Relaxed structures from a DFT study of the aqueous equilibrium [Al(C2H3O2)(H2O)5]²⁺ + C2H3O2⁻ ⇌ [Al(C2H3O2)2(H2O)4]⁺ + H2O; ligand, in any protonation state: acetate

They can include metastable forms and fragments. Learned potentials proposed many of the starting structures.

A dissolved species (1 Al, 4 C, 14 H and 8 O atoms, charge +1, singlet), relaxed in B3LYP-D4 in a continuum of water:
27
pbc="F F F"
Al 0.019 0.012 0.081
O 1.84 0.063 -0.246
C 2.617 -0.589 -1.05
C 4.07 -0.202 -1.009
O 2.206 -1.482 -1.819
H 4.166 0.86 -1.285
H 4.666 -0.82 -1.691
H 4.445 -0.306 0.021
O -1.756 -0.031 0.602
C -2.834 0.509 0.133
C -4.103 0.174 0.866
O -2.838 1.265 -0.86
H -4.972 0.652 0.397
H -4.236 -0.919 0.88
H -4.013 0.505 1.912
O -0.326 1.25 -1.354
O 0.315 1.501 1.31
O -0.268 -1.42 -1.175
O 0.345 -1.283 1.51
H -1.324 1.432 -1.337
H 0.137 2.104 -1.331
H 1.21 1.655 1.656
H -0.304 1.629 2.049
H 0.642 -1.638 -1.569
H -0.65 -2.244 -0.832
H -0.29 -1.346 2.242
H 1.236 -1.329 1.897

A dissolved species (1 Al, 4 C, 12 H and 7 O atoms, charge +1, singlet), relaxed in B3LYP-D4 in a continuum of water:
24
pbc="F F F"
Al 0.237 0.346 -0.298
O 1.286 1.891 0.249
C 0.846 1.771 1.447
C 1.229 2.709 2.535
O 0.032 0.805 1.613
H 2.254 3.073 2.386
H 1.114 2.233 3.517
H 0.547 3.575 2.483
O -0.974 -1.019 -0.361
C -0.867 -2.312 -0.357
C -2.156 -3.071 -0.486
O 0.228 -2.899 -0.25
H -2.824 -2.79 0.344
H -1.982 -4.154 -0.477
H -2.657 -2.777 -1.421
O 1.68 -0.839 0.083
O 0.797 0.396 -2.134
O -1.205 1.542 -0.769
H 2.541 -0.739 -0.354
H 1.335 -1.786 -0.051
H 0.199 0.72 -2.829
H 1.319 -0.331 -2.514
H -1.018 2.445 -1.077
H -1.962 1.208 -1.281

A dissolved species (1 Al, 4 C, 14 H and 8 O atoms, charge +1, singlet), relaxed in B3LYP-D4 in a continuum of water:
27
pbc="F F F"
Al 0.021 -0.057 0.111
O 1.856 0.108 -0.05
C 2.733 -0.417 -0.843
C 4.143 0.077 -0.675
O 2.443 -1.278 -1.7
H 4.828 -0.43 -1.364
H 4.463 -0.087 0.365
H 4.166 1.164 -0.856
O -1.787 -0.219 0.462
C -2.847 0.354 -0.008
C -4.151 -0.097 0.589
O -2.808 1.227 -0.9
H -5 0.43 0.137
H -4.26 -1.183 0.438
H -4.133 0.081 1.675
O -0.276 1.278 -1.249
O 0.131 1.35 1.468
O -0.065 -1.45 -1.217
O 0.313 -1.432 1.466
H -1.275 1.454 -1.267
H 0.181 2.13 -1.151
H 0.995 1.546 1.868
H -0.525 1.36 2.186
H -0.683 -1.329 -1.956
H 0.872 -1.535 -1.599
H -0.433 -1.68 2.038
H 1.099 -1.367 2.034

A dissolved species (1 Al, 4 C, 14 H and 8 O atoms, charge +1, singlet), relaxed in B3LYP-D4 in a continuum of water:
27
pbc="F F F"
Al -0.702 0.264 -0.379
O 0.878 -0.223 -1.21
C 1.507 -1.349 -1.314
C 2.852 -1.289 -1.982
O 1.042 -2.428 -0.889
H 3.512 -0.627 -1.4
H 2.743 -0.844 -2.983
H 3.301 -2.287 -2.061
O 0.119 0.333 1.296
C -0.315 0.622 2.475
C 0.677 0.482 3.597
O -1.49 0.994 2.697
H 1.575 1.076 3.368
H 0.99 -0.571 3.666
H 0.245 0.803 4.553
O -1.629 0.184 -2.109
O -0.204 2.122 -0.718
O -1.214 -1.569 -0.056
O -2.346 0.93 0.321
H -1.989 -1.914 -0.529
H 0.485 2.304 -1.379
H -1.096 -0.022 -2.896
H -3.17 0.449 0.141
H -0.906 2.782 -0.849
H -2.233 0.904 -2.361
H -2.22 1.002 1.336
H -0.412 -2.128 -0.335

A dissolved species (1 Al, 4 C, 14 H and 8 O atoms, charge +1, singlet), relaxed in B3LYP-D4 in a continuum of water:
27
pbc="F F F"
Al 0.11 -0.107 0.119
O 1.652 0.407 -0.764
C 1.921 0.722 -1.99
C 3.335 1.156 -2.256
O 1.072 0.675 -2.905
H 3.565 2.035 -1.634
H 4.024 0.353 -1.952
H 3.485 1.398 -3.315
O -1.318 -0.746 1.103
C -2.337 -0.189 1.672
C -3.311 -1.127 2.33
O -2.519 1.047 1.681
H -4.128 -0.579 2.813
H -2.778 -1.743 3.071
H -3.717 -1.812 1.569
O -0.899 -0.192 -1.526
O 0.637 -1.973 -0.121
O -0.401 1.729 0.419
O 1.148 -0.034 1.77
H -1.295 1.706 0.899
H -1.744 0.286 -1.566
H 1.263 -2.185 -0.834
H 2.115 0.037 1.703
H 0.957 -0.689 2.464
H -0.293 0.168 -2.256
H -0.059 -2.652 -0.144
H -0.484 2.311 -0.354

A dissolved species (1 Al, 4 C, 14 H and 8 O atoms, charge +1, singlet), relaxed in B3LYP-D4 in a continuum of water:
27
pbc="F F F"
Al 0.095 -0.124 0.11
O 1.689 0.223 -0.762
C 1.995 0.555 -1.974
C 3.455 0.796 -2.238
O 1.144 0.674 -2.88
H 3.633 1.045 -3.291
H 3.805 1.618 -1.594
H 4.028 -0.103 -1.96
O -1.404 -0.613 1.075
C -2.333 0.048 1.687
C -3.418 -0.781 2.315
O -2.342 1.295 1.764
H -2.967 -1.466 3.051
H -3.893 -1.404 1.54
H -4.17 -0.15 2.803
O -0.921 0.026 -1.527
O 0.354 -2.028 -0.244
O -0.155 1.745 0.522
O 1.144 -0.295 1.747
H -1.041 1.816 1.012
H -1.691 0.618 -1.536
H 0.902 -2.285 -1.005
H 2.108 -0.394 1.67
H 0.845 -0.921 2.427
H -0.27 0.334 -2.243
H -0.43 -2.603 -0.253
H -0.162 2.375 -0.216

A dissolved species with 12 outer waters (1 Al, 4 C, 38 H and 20 O atoms, charge +1, singlet), relaxed in B3LYP-D4 in a continuum of water:
63
pbc="F F F"
Al -0.285 -1.061 -0.148
O 1.528 -1.31 -0.628
C 2.065 -1.69 -1.737
C 3.539 -1.432 -1.879
O 1.406 -2.23 -2.655
H 3.697 -0.343 -1.917
H 3.942 -1.894 -2.787
H 4.067 -1.807 -0.99
O -2.052 -0.791 0.445
C -3.025 -0.051 0.039
C -4.234 0.002 0.932
O -2.978 0.62 -1.018
H -5.073 0.505 0.437
H -4.522 -1.013 1.242
H -3.961 0.56 1.843
O -0.509 0.115 -1.644
O 0.302 0.353 0.997
O -0.872 -2.472 -1.346
O -0.054 -2.34 1.287
H -1.428 0.502 -1.615
H 0.164 0.82 -1.86
H 1.173 0.775 0.761
H -0.32 1.121 1.162
H -0.149 -2.556 -2.026
H -0.996 -3.371 -0.937
H -0.663 -2.204 2.082
H 0.88 -2.385 1.631
O 2.812 1.063 -4.39
H 2.554 0.168 -4.728
H 2.709 1.66 -5.146
O -1.096 2.546 1.477
H -0.31 3.147 1.492
H -1.688 2.879 0.757
O 1.39 1.874 -2.261
H 1.902 1.577 -3.065
H 1.066 2.764 -2.468
O 1.251 3.955 1.414
H 1.802 3.224 1.05
H 1.637 4.157 2.28
O -1.817 -1.87 3.149
H -1.464 -1.171 3.76
H -2.319 -1.38 2.474
O -2.313 2.174 3.871
H -2.24 2.988 4.392
H -1.886 2.382 3
O -0.984 -4.74 0.082
H -0.652 -4.149 0.787
H -1.865 -5.019 0.379
O -2.761 3.338 -0.559
H -3.013 2.422 -0.809
H -3.582 3.749 -0.248
O 2.443 1.755 0.227
H 3.357 1.436 0.265
H 2.203 1.815 -0.733
O -0.852 0.071 4.789
H 0.074 0.255 4.57
H -1.35 0.878 4.496
O 2.146 -1.474 -5.184
H 1.867 -1.842 -4.312
H 1.352 -1.507 -5.739
O 2.579 -2.23 1.812
H 2.591 -1.746 0.962
H 2.814 -1.569 2.482
